Relaxed structures from a DFT study of gaseous SO2I2; name: diiododioxosulfur

They can include metastable forms and fragments. An ion may have rearranged or come apart. Learned potentials proposed many of the starting structures.

The neutral form of SO2I2 (2 I, 2 O and 1 S atoms, singlet), relaxed in ωB97X-D3(BJ):
5
pbc="F F F"
S -0.169 0.273 0.044
O -0.152 1.27 -0.975
O -0.905 0.444 1.253
I 2.107 -0.201 0.637
I -0.881 -1.786 -0.959

The cation of SO2I2 (2 I, 2 O and 1 S atoms, charge +1, doublet), relaxed in ωB97X-D3(BJ):
5
pbc="F F F"
S -1.284 1.193 -1.45
O -1.168 -0.193 -1.051
O -0.401 2.107 -0.805
I 0.588 -1.132 0.787
I 2.264 -1.975 2.518

The anion of SO2I2 (2 I, 2 O and 1 S atoms, charge -1, doublet), relaxed in ωB97X-D3(BJ):
5
pbc="F F F"
S -0.149 0.245 0.039
O -0.169 1.282 -0.962
O -0.906 0.488 1.243
I 2.463 -0.037 0.809
I -1.239 -1.979 -1.129
